Relaxed structures from a DFT study of a C dangling bond (backed by three Si) near the interface of SiO2 on the polar faces of 4H-SiC (model 3)

They can include metastable forms and reference structures, such as a clean host or a free molecule. Learned potentials proposed many of the starting structures, and made any amorphous part.

A periodic cell (C182H15O124Si238, net moment 1 μB), relaxed in HSE06:
559
Lattice="10.6704 11.089 0 -11.524 11.089 0 -0.2774 0.1456 26.3739" pbc="T T T"
C 4.113 4.495 0.613
C 3.271 7.484 0.591
C 3.688 15.585 0.612
C 2.843 18.575 0.594
C -0.973 3.012 0.739
C 1.15 5.217 0.748
C -5.595 9.648 0.688
C 5.504 9.645 0.688
C -3.495 11.879 0.679
C 7.601 11.877 0.682
C -6.5 12.616 0.711
C 4.599 12.616 0.709
C -1.399 14.104 0.739
C -4.395 14.855 0.686
C 6.702 14.854 0.683
C 0.033 0.054 0.757
C 1.952 2.182 0.757
C -1.811 5.966 0.795
C -4.79 6.711 0.769
C 6.307 6.71 0.771
C -2.591 8.98 0.823
C 8.508 8.98 0.822
C -8.69 10.413 0.84
C 2.41 10.415 0.839
C -0.393 11.146 0.755
C 1.526 13.271 0.756
C 0.723 16.311 0.754
C -2.232 17.059 0.8
C -0.097 19.262 0.801
C 0.332 8.174 0.96
Si -7.816 13.841 1.247
Si 3.282 13.841 1.245
Si 0.722 3.496 1.347
Si -2.256 4.242 1.328
Si 2.859 5.741 1.272
Si -6.091 7.943 1.308
Si 5.008 7.941 1.309
Si -6.916 10.886 1.291
Si 4.185 10.887 1.289
Si -1.757 12.357 1.284
Si 9.34 12.353 1.285
Si -4.792 13.117 1.317
Si 6.306 13.117 1.317
Si 0.296 14.587 1.346
Si -2.681 15.334 1.329
Si -5.683 16.071 1.311
Si 5.415 16.072 1.309
Si 2.434 16.831 1.272
Si -0.115 6.44 1.368
Si -3.073 7.206 1.356
Si 2.044 8.665 1.382
Si -0.885 9.461 1.418
Si -3.927 10.185 1.373
Si 7.172 10.183 1.375
Si -0.536 17.546 1.376
Si -3.5 18.294 1.356
Si 1.598 19.749 1.38
Si -1.299 20.535 1.415
Si -9.903 11.634 1.63
Si 1.195 11.635 1.629
C 0.743 3.498 3.236
C -2.248 4.236 3.22
C 2.88 5.731 3.181
C -3.085 7.217 3.237
C -6.092 7.942 3.203
C 5.006 7.942 3.204
C -3.935 10.164 3.244
C 7.163 10.162 3.245
C -6.933 10.888 3.203
C 4.166 10.889 3.203
C -1.799 12.367 3.205
C 9.299 12.365 3.206
C -4.8 13.111 3.204
C 6.297 13.111 3.204
C -7.806 13.851 3.171
C 3.292 13.851 3.17
C 0.317 14.588 3.236
C -2.674 15.327 3.221
C -5.67 16.069 3.199
C 5.428 16.07 3.198
C 2.454 16.82 3.182
C -3.511 18.305 3.238
C -0.103 6.454 3.261
C 2.044 8.669 3.275
C -0.928 9.433 3.3
C -0.528 17.549 3.257
C 1.61 19.755 3.265
C -1.35 20.515 3.29
C -9.913 11.632 3.419
C 1.184 11.633 3.418
Si 2.454 4.002 3.832
Si -3.526 5.475 3.84
Si 4.579 6.216 3.834
Si -5.228 11.388 3.85
Si 5.871 11.388 3.85
Si -3.089 13.6 3.84
Si 8.008 13.598 3.84
Si -6.092 14.345 3.822
Si 5.006 14.345 3.822
Si 2.028 15.091 3.831
Si -3.953 16.565 3.84
Si 4.153 17.305 3.834
Si 0.307 1.793 3.911
Si -0.538 4.732 3.866
Si 1.607 6.945 3.873
Si -1.375 7.698 3.882
Si -4.378 8.433 3.851
Si 6.72 8.432 3.852
Si -7.358 9.17 3.864
Si 3.745 9.171 3.869
Si 0.765 9.887 3.95
Si -2.225 10.657 3.881
Si 8.876 10.652 3.877
Si -8.183 12.138 3.89
Si 2.915 12.138 3.889
Si -0.119 12.883 3.91
Si -0.963 15.826 3.864
Si 1.18 18.033 3.874
Si -1.801 18.785 3.883
Si 0.338 20.975 3.949
C 2.46 4.001 5.733
C -3.522 5.476 5.734
C 4.584 6.217 5.729
C -4.379 8.428 5.743
C 6.719 8.428 5.744
C -5.226 11.383 5.741
C 5.872 11.383 5.741
C -3.09 13.602 5.736
C 8.008 13.601 5.736
C -6.084 14.345 5.72
C 5.013 14.345 5.72
C 2.033 15.09 5.733
C -3.949 16.565 5.734
C 4.158 17.306 5.729
C 0.318 1.788 5.788
C -0.528 4.739 5.757
C 1.609 6.952 5.764
C -1.38 7.696 5.771
C -7.36 9.174 5.757
C 3.74 9.175 5.761
C 0.759 9.902 5.821
C -2.232 10.65 5.769
C 8.867 10.647 5.766
C -8.197 12.135 5.774
C 2.901 12.135 5.773
C -0.109 12.877 5.788
C -0.954 15.829 5.755
C 1.183 18.04 5.764
C -1.806 18.785 5.771
C 0.332 20.99 5.82
Si -4.802 13.111 6.348
Si 6.295 13.111 6.349
Si -5.66 16.073 6.348
Si 5.437 16.073 6.348
Si 0.756 3.514 6.386
Si -2.236 4.243 6.356
Si 2.885 5.721 6.375
Si -0.097 6.465 6.388
Si -3.091 7.2 6.366
Si -6.085 7.936 6.37
Si 5.013 7.936 6.372
Si 2.04 8.669 6.41
Si -0.956 9.416 6.412
Si -3.944 10.149 6.371
Si 7.155 10.148 6.37
Si -6.927 10.894 6.383
Si 4.171 10.895 6.384
Si -9.915 11.642 6.405
Si 1.183 11.643 6.405
Si -1.813 12.375 6.384
Si 9.284 12.373 6.383
Si -7.784 13.863 6.368
Si 3.313 13.863 6.368
Si 0.33 14.604 6.385
Si -2.662 15.333 6.356
Si 2.459 16.81 6.374
Si -0.523 17.554 6.388
Si -3.518 18.289 6.367
Si 1.613 19.758 6.41
Si -1.382 20.504 6.413
C -2.226 4.248 8.236
C -3.084 7.203 8.248
C -4.804 13.107 8.229
C 6.293 13.107 8.229
C -7.791 13.861 8.248
C 3.306 13.862 8.248
C -2.652 15.337 8.236
C -5.662 16.074 8.233
C 5.435 16.074 8.232
C -3.51 18.292 8.249
C 0.762 3.514 8.273
C 2.882 5.724 8.264
C -0.09 6.476 8.276
C -6.088 7.933 8.257
C 5.009 7.933 8.258
C 2.035 8.675 8.298
C -0.953 9.42 8.301
C -3.941 10.139 8.256
C 7.156 10.139 8.256
C -6.935 10.891 8.263
C 4.162 10.892 8.264
C -9.919 11.643 8.297
C 1.178 11.643 8.297
C -1.808 12.369 8.257
C 9.289 12.369 8.257
C 0.335 14.603 8.272
C 2.456 16.813 8.263
C -0.517 17.564 8.277
C 1.608 19.763 8.297
C -1.379 20.508 8.301
Si -3.941 3.753 8.83
Si -4.368 14.842 8.83
Si 2.041 2.283 8.917
Si -0.951 3.003 8.871
Si 4.152 4.489 8.884
Si 1.181 5.239 8.91
Si -1.797 5.979 8.876
Si -4.789 6.712 8.863
Si 6.308 6.712 8.864
Si 3.306 7.438 8.92
Si 0.33 8.196 8.944
Si -2.654 8.915 8.917
Si -5.653 9.656 8.881
Si 5.445 9.657 8.882
Si -8.64 10.402 8.915
Si 2.458 10.402 8.915
Si -0.535 11.147 8.928
Si 10.562 11.146 8.928
Si -3.516 11.87 8.858
Si 7.581 11.87 8.858
Si -6.521 12.625 8.868
Si 4.576 12.625 8.868
Si 1.614 13.372 8.916
Si -1.377 14.092 8.871
Si 3.725 15.578 8.884
Si 0.754 16.328 8.91
Si -2.224 17.068 8.877
Si 2.88 18.527 8.92
Si -0.097 19.285 8.944
Si -3.081 20.004 8.918
C -0.949 2.992 10.747
C -3.936 3.755 10.691
C -4.779 6.715 10.738
C -3.521 11.858 10.727
C 7.576 11.858 10.727
C -6.531 12.624 10.749
C 4.566 12.624 10.75
C -1.375 14.081 10.748
C -4.362 14.844 10.691
C -5.206 17.804 10.739
C -0.115 0.066 10.836
C 4.144 4.49 10.775
C 1.176 5.243 10.807
C -1.778 5.984 10.759
C 3.298 7.433 10.828
C -2.642 8.904 10.828
C -5.655 9.65 10.764
C 5.442 9.65 10.764
C -8.643 10.407 10.807
C 2.455 10.407 10.807
C -0.541 11.155 10.837
C -9.479 13.379 10.823
C 1.618 13.379 10.823
C 3.717 15.579 10.775
C 0.749 16.332 10.807
C -2.205 17.073 10.759
C 2.871 18.522 10.827
C -3.069 19.993 10.829
C 0.337 8.211 10.861
C -0.09 19.3 10.861
Si -2.217 4.248 11.3
Si -5.224 4.986 11.295
Si -4.803 13.11 11.272
Si 6.295 13.11 11.272
Si -2.643 15.337 11.3
Si -5.651 16.075 11.295
Si 0.738 3.518 11.404
Si -3.074 7.158 11.428
Si -6.074 7.919 11.382
Si 5.023 7.919 11.383
Si -3.943 10.138 11.379
Si 7.154 10.138 11.379
Si -6.926 10.892 11.385
Si 4.171 10.892 11.385
Si -9.918 11.65 11.432
Si 1.179 11.65 11.433
Si -1.859 12.383 11.42
Si 9.239 12.383 11.42
Si 0.311 14.607 11.405
Si -3.501 18.247 11.428
Si 2.871 5.703 11.47
Si -0.087 6.48 11.457
Si -9.048 8.699 11.488
Si 2.05 8.699 11.488
Si -0.948 9.439 11.509
Si -7.763 13.869 11.463
Si 3.334 13.869 11.463
Si 2.444 16.793 11.47
Si -0.513 17.569 11.458
Si -1.375 20.528 11.509
C -2.188 4.26 13.12
C -5.241 4.992 13.107
C -4.808 13.089 13.079
C 6.289 13.09 13.079
C -2.615 15.349 13.12
C -5.668 16.081 13.108
C 0.708 3.526 13.283
C -6.068 7.884 13.254
C 5.029 7.884 13.255
C -3.956 10.113 13.251
C 7.141 10.113 13.252
C -6.906 10.888 13.267
C 4.192 10.888 13.268
C -9.918 11.685 13.313
C 1.18 11.686 13.314
C -1.915 12.396 13.344
C 9.182 12.397 13.344
C 0.282 14.615 13.283
C 2.864 5.682 13.428
C -0.061 6.494 13.375
C -3.069 7.109 13.351
C -9.014 8.729 13.422
C 2.083 8.729 13.422
C -7.728 13.876 13.441
C 3.37 13.877 13.441
C 2.437 16.771 13.428
C -0.488 17.583 13.376
C -3.496 18.198 13.352
C -0.942 9.467 13.468
C -1.369 20.555 13.468
Si 0.238 1.803 13.83
Si -2.816 2.661 13.843
Si -4.355 8.355 13.829
Si 6.742 8.355 13.829
Si -5.198 11.427 13.761
Si 5.9 11.427 13.762
Si -0.189 12.892 13.831
Si -3.243 13.75 13.843
Si -0.584 4.768 13.879
Si -3.561 5.269 13.863
Si 4.633 6.143 13.852
Si -8.163 12.119 13.909
Si 2.934 12.119 13.909
Si -5.874 14.395 13.872
Si 5.223 14.396 13.872
Si -1.011 15.857 13.879
Si -3.988 16.357 13.863
Si 4.206 17.232 13.851
Si 2.388 3.919 14.03
Si 1.651 7.004 14.029
Si -1.383 7.69 14.002
Si -7.239 9.166 13.953
Si 3.859 9.166 13.953
Si -2.32 10.667 13.986
Si 8.778 10.667 13.986
Si 1.962 15.009 14.029
Si 1.224 18.093 14.029
Si -1.81 18.778 14.003
Si -10.29 10.001 14.059
Si 0.808 10.001 14.059
C -3.934 3.736 15.084
C -4.362 14.824 15.084
O 0.088 1.877 15.441
O -5.07 11.65 15.375
O 6.03 11.651 15.376
O -0.338 12.967 15.441
O -0.889 4.842 15.509
O -6.242 5.937 15.461
O 4.857 5.937 15.462
H -1.403 7.661 15.484
O -4.385 8.251 15.452
O 6.712 8.252 15.453
O -8.103 11.937 15.531
O 2.994 11.937 15.531
O -1.317 15.931 15.51
H -1.829 18.749 15.485
O -6.861 9.143 15.582
O 4.236 9.143 15.582
O -2.638 10.681 15.62
O 8.46 10.68 15.62
O 2.047 3.642 15.66
O 1.769 7.206 15.665
O -10.085 10.255 15.703
O 1.013 10.255 15.703
O 1.621 14.731 15.66
O 1.343 18.296 15.666
H -3.931 3.73 16.169
H -4.357 14.818 16.169
Si -3.985 11.102 16.438
Si 7.114 11.101 16.439
Si 1.01 2.657 16.505
Si -5.539 8.741 16.474
Si 5.558 8.741 16.475
Si 0.585 13.746 16.505
Si -9.13 11.267 16.584
Si 1.968 11.267 16.584
Si -0.582 4.894 17.094
Si 4.713 6.045 17.057
Si -1.008 15.983 17.094
Si 4.286 17.134 17.056
Si 1.865 6.766 17.22
Si 1.438 17.856 17.22
O -4.792 9.947 17.259
O 6.305 9.947 17.259
O -9.823 12.547 17.321
O 1.274 12.547 17.321
O 0.003 3.439 17.497
O 0.594 5.878 17.492
O 3.179 5.886 17.475
O -5.874 7.528 17.486
O 5.222 7.528 17.487
O -3.614 12.282 17.455
O 7.488 12.279 17.458
O -0.421 14.529 17.498
O 0.166 16.97 17.491
O 2.752 16.975 17.475
O -8.384 10.544 17.807
O 2.713 10.545 17.808
O -6.02 15.945 17.786
O 5.076 15.943 17.782
O -1.765 5.503 18.023
O -2.19 16.588 18.027
O 1.829 7.857 18.412
O 1.403 18.944 18.415
Si -3.918 12.748 18.949
Si 7.181 12.748 18.949
O -4.483 14.259 18.991
O 6.613 14.258 18.986
Si -5.79 15.188 19.192
Si 5.306 15.186 19.188
Si -1.466 6.28 19.442
O -0.577 7.652 19.428
Si -8.512 10.539 19.42
Si 2.584 10.539 19.421
Si -1.893 17.368 19.445
O -1.003 18.739 19.429
O -7.046 14.265 19.628
O 4.05 14.263 19.624
Si 0.921 8.222 19.716
O -4.992 11.77 19.677
O 6.109 11.769 19.679
Si 0.494 19.311 19.718
O -9.931 9.832 19.834
O 1.166 9.831 19.835
O -2.525 12.676 19.771
O 8.573 12.684 19.774
O -7.26 9.624 19.912
O 3.838 9.627 19.912
O -2.915 6.699 19.998
O -3.343 17.791 19.994
O -8.455 12.034 20.057
O 2.64 12.034 20.059
O -5.094 5.216 20.317
O -5.519 16.307 20.322
O -0.687 5.184 20.361
O -1.119 16.274 20.371
O -5.22 7.865 20.507
O 5.878 7.869 20.503
Si -4.317 6.554 20.774
Si -7.671 13.273 20.756
Si 3.426 13.273 20.755
Si -4.743 17.648 20.773
Si -6.316 8.937 21.03
Si 4.782 8.939 21.029
O 1.375 7.626 21.163
O 0.945 18.719 21.168
Si -5.241 11.691 21.287
Si 5.858 11.691 21.288
Si -2.463 12.756 21.377
Si 8.633 12.769 21.38
O -5.506 10.16 21.736
O 5.592 10.161 21.737
O -6.494 12.629 21.663
O 4.604 12.63 21.662
O -8.592 14.145 21.75
O 2.509 14.149 21.749
O -1.657 3.172 21.811
Si -0.735 4.489 21.816
O -2.074 14.246 21.809
Si -1.163 15.569 21.821
O -7.279 8.141 22.043
O 3.821 8.138 22.039
O -1.408 11.715 22.003
O 9.693 11.735 22.01
O -3.918 12.327 21.968
O 7.179 12.33 21.97
O 2.804 5.703 22.093
O 2.374 16.797 22.098
Si 2.481 7.28 22.294
O -4.402 17.473 22.349
Si 2.051 18.374 22.299
O 0.705 4.149 22.429
O -3.981 6.371 22.35
O 0.28 15.236 22.432
Si 2.304 4.258 22.619
Si 1.879 15.349 22.621
O -1.458 5.534 22.789
O -1.892 16.6 22.805
O -2.322 9.611 23.28
O 8.755 9.636 23.28
Si -2.85 5.979 23.424
Si -3.277 17.08 23.428
Si -1.592 11.046 23.454
Si 9.5 11.062 23.458
O 2.035 7.597 23.854
O 1.604 18.693 23.86
O -11.226 11.046 24.128
O -0.123 11.05 24.122
O 2.705 4.189 24.203
O 2.282 15.28 24.204
O -2.45 7.255 24.308
O -2.849 18.364 24.291
Si -3.02 8.728 24.44
Si -3.453 19.824 24.436
O -3.346 4.897 24.487
O -4.627 8.643 24.546
O 6.467 8.62 24.545
O -2.509 11.892 24.468
O 8.592 11.918 24.474
O -3.801 16.027 24.506
O -6.261 15.189 24.63
O 4.843 15.213 24.624
O -7.124 9.106 24.698
O 3.974 9.098 24.698
O -5.154 11.12 24.689
O 5.96 11.096 24.684
O -4.356 13.53 24.675
O 6.701 13.511 24.68
O 4.077 6.393 24.773
O 3.649 17.49 24.772
Si 3.908 4.812 25.117
Si -7.923 7.731 25.058
Si 3.172 7.724 25.054
Si 3.484 15.909 25.116
Si -5.708 9.682 25.209
Si 5.392 9.667 25.209
Si -3.935 12.084 25.2
Si 7.16 12.078 25.204
Si -4.776 14.967 25.209
Si 6.322 14.961 25.204
Si -10.704 11.488 25.579
Si 0.396 11.48 25.577
O 1.363 1.968 25.732
O 0.941 13.049 25.732
O -2.528 9.401 25.816
O 8.555 9.411 25.812
O 1.74 10.545 25.806
O -9.358 10.555 25.806
H -1.215 3.18 26.016
H 0.82 5.351 26.024
H -5.048 6.859 26.049
H -6.771 12.745 25.987
H 4.328 12.744 25.985
H -1.642 14.272 26.015
H 0.391 16.449 26.03
H -2.061 6.131 26.08
H 6.049 6.856 26.05
H -2.479 17.223 26.085
H -0.376 19.419 26.078
